Relaxed surfaces of Ba3ZnON2 (P4/mmm)

Miller indices refer to the conventional cell with roughly a = 4.2 Å, c = 9.3 Å. A slab's termination, or an adsorbate's site, needn't be the most stable one. Unless it was free, the lattice is the bulk crystal's, which may come from another functional.

A (110) slab with CO added as an adsorbate (9 Ba, 1 C, 6 N, 4 O and 3 Zn atoms), relaxed in r2SCAN+rVV10 with the first 14 atoms held:
23
Lattice="5.7719 0 0 0 9.1432 0 0 0 21.5719" pbc="T T F"
Zn 2.886 4.572 6.628
Ba 2.886 0 6.702
Ba 0 2.511 6.69
N 2.886 2.74 6.742
N 2.886 6.403 6.742
Ba 0 6.632 6.69
O 0 0 6.882
Ba 0 0 9.536
O 2.886 0 9.536
Ba 2.886 2.603 9.536
N 0 2.754 9.536
Zn 0 4.572 9.536
N 0 6.389 9.536
Ba 2.886 6.54 9.536
O 0.051 0.002 12.197
N 3.101 6.461 12.18
Ba 5.711 2.477 12.323
N 2.941 2.576 12.357
Ba 5.732 6.672 12.4
Ba 2.752 0.034 12.695
Zn 2.8 4.16 13.163
C 2.643 6.095 13.348
O 2.007 6.87 14.171

A (110) slab with CO added as an adsorbate (9 Ba, 1 C, 6 N, 4 O and 3 Zn atoms), relaxed in r2SCAN+rVV10 with the first 14 atoms held:
23
Lattice="5.7719 0 0 0 9.1432 0 0 0 21.5719" pbc="T T F"
Zn 2.886 4.572 6.628
Ba 2.886 0 6.702
Ba 0 2.511 6.69
N 2.886 2.74 6.742
N 2.886 6.403 6.742
Ba 0 6.632 6.69
O 0 0 6.882
Ba 0 0 9.536
O 2.886 0 9.536
Ba 2.886 2.603 9.536
N 0 2.754 9.536
Zn 0 4.572 9.536
N 0 6.389 9.536
Ba 2.886 6.54 9.536
O 0.115 9.051 12.174
N 2.985 6.437 12.283
N 2.991 2.779 12.358
Zn 2.776 4.669 12.383
Ba 5.751 6.577 12.431
Ba 2.849 8.984 12.368
Ba 5.707 2.357 12.643
C 2.738 2.401 13.617
O 1.882 3.05 14.325

A (110) slab (9 Ba, 6 N, 3 O and 3 Zn atoms), relaxed in r2SCAN+rVV10 with the first 14 atoms held:
21
Lattice="5.7719 0 0 0 9.1432 0 0 0 21.5719" pbc="T T F"
Zn 2.886 4.572 6.628
Ba 2.886 0 6.702
Ba 0 2.511 6.69
N 2.886 2.74 6.742
N 2.886 6.403 6.742
Ba 0 6.632 6.69
O 0 0 6.882
Ba 0 0 9.536
O 2.886 0 9.536
Ba 2.886 2.603 9.536
N 0 2.754 9.536
Zn 0 4.572 9.536
N 0 6.389 9.536
Ba 2.886 6.54 9.536
O 0.005 0.004 12.185
N 2.888 2.751 12.325
N 2.884 6.411 12.328
Ba 2.885 0.001 12.366
Ba 5.771 2.516 12.383
Zn 2.886 4.58 12.442
Ba 0 6.636 12.383
